Relaxed structures: InAs0.875Sb0.125/Al0.25Ga0.75Sb on InAs(001)

Each layer is strained to the substrate's lattice, and an alloy is one quasirandom cell.

A superlattice of the two layers (Al7As21Ga17In24Sb27), relaxed in r2SCAN:
96
Lattice="8.6069 0 0 0 8.6069 0 0 0 37.0961" pbc="T T T"
In 0.093 4.308 0.722
In 4.205 4.298 0.739
In 4.31 0.002 0.832
In 8.605 8.605 0.822
Sb 6.456 4.31 2.343
As 2.146 4.308 2.358
As 2.153 8.604 2.355
As 6.458 8.606 2.366
In 2.159 2.148 3.888
In 2.153 6.46 3.903
In 6.448 2.074 3.971
In 6.453 6.54 3.986
As 0.02 2.139 5.43
As 4.284 2.139 5.467
As 0.02 6.469 5.47
As 4.284 6.469 5.476
In 0.013 0.023 6.979
In 4.292 0.003 7.012
In 0.002 4.282 6.959
In 4.304 4.302 6.992
As 2.136 0.024 8.508
As 6.473 0.023 8.509
As 2.136 4.281 8.509
As 6.474 4.281 8.508
In 2.069 6.467 9.979
In 6.545 6.455 10
In 2.149 2.139 10.067
In 6.46 2.152 10.086
As 0.015 2.135 11.61
As 4.29 2.124 11.61
As 0.018 6.479 11.608
Sb 4.294 6.472 11.617
In 0.084 4.305 13.099
In 0.007 0.007 13.186
In 4.206 4.205 13.191
In 4.305 0.087 13.28
As 2.131 0.019 14.767
As 6.483 0.024 14.767
As 2.12 4.286 14.768
Sb 6.474 4.29 14.764
In 2.129 2.15 16.32
In 2.154 6.458 16.283
In 6.48 2.07 16.404
In 6.455 6.545 16.365
As 0.022 2.137 17.92
As 4.286 2.134 17.873
As 0.02 6.467 17.872
As 4.286 6.474 17.868
Ga 4.286 0 19.211
Ga 4.306 4.304 19.177
Ga 8.605 4.311 19.195
Al 0.021 8.596 19.194
Sb 2.157 4.307 20.716
Sb 6.451 4.306 20.726
Sb 6.454 8.604 20.726
Sb 2.153 8.603 20.755
Ga 6.45 2.149 22.263
Al 2.153 2.158 22.272
Al 2.156 6.449 22.278
Ga 6.448 6.457 22.264
Sb 4.313 2.155 23.815
Sb 8.595 2.154 23.811
Sb 4.316 6.451 23.817
Sb 8.592 6.452 23.809
Ga 4.313 4.305 25.347
Ga 8.596 4.306 25.346
Ga 4.312 8.605 25.347
Ga 8.597 8.605 25.344
Sb 6.455 0 26.891
Sb 2.153 4.309 26.868
Sb 6.452 4.302 26.885
Sb 2.15 8.6 26.874
Al 2.151 2.155 28.42
Ga 6.451 2.157 28.419
Ga 2.153 6.45 28.415
Ga 6.452 6.448 28.416
Sb 8.601 6.444 29.947
Sb 4.314 2.156 29.964
Sb 8.592 2.162 29.96
Sb 4.307 6.451 29.955
Ga 4.309 4.305 31.505
Ga 8.6 4.307 31.504
Ga 4.318 8.605 31.487
Al 8.591 8.603 31.49
Sb 2.152 4.305 33.036
Sb 2.159 8.604 32.995
Sb 6.454 4.307 33.056
Sb 6.445 8.601 33.059
Al 2.154 2.128 34.562
Ga 6.452 2.152 34.597
Al 2.163 6.478 34.569
Ga 6.44 6.453 34.609
Sb 0.01 2.124 36.109
Sb 4.293 2.124 36.112
Sb 0.01 6.485 36.103
Sb 4.291 6.477 36.128
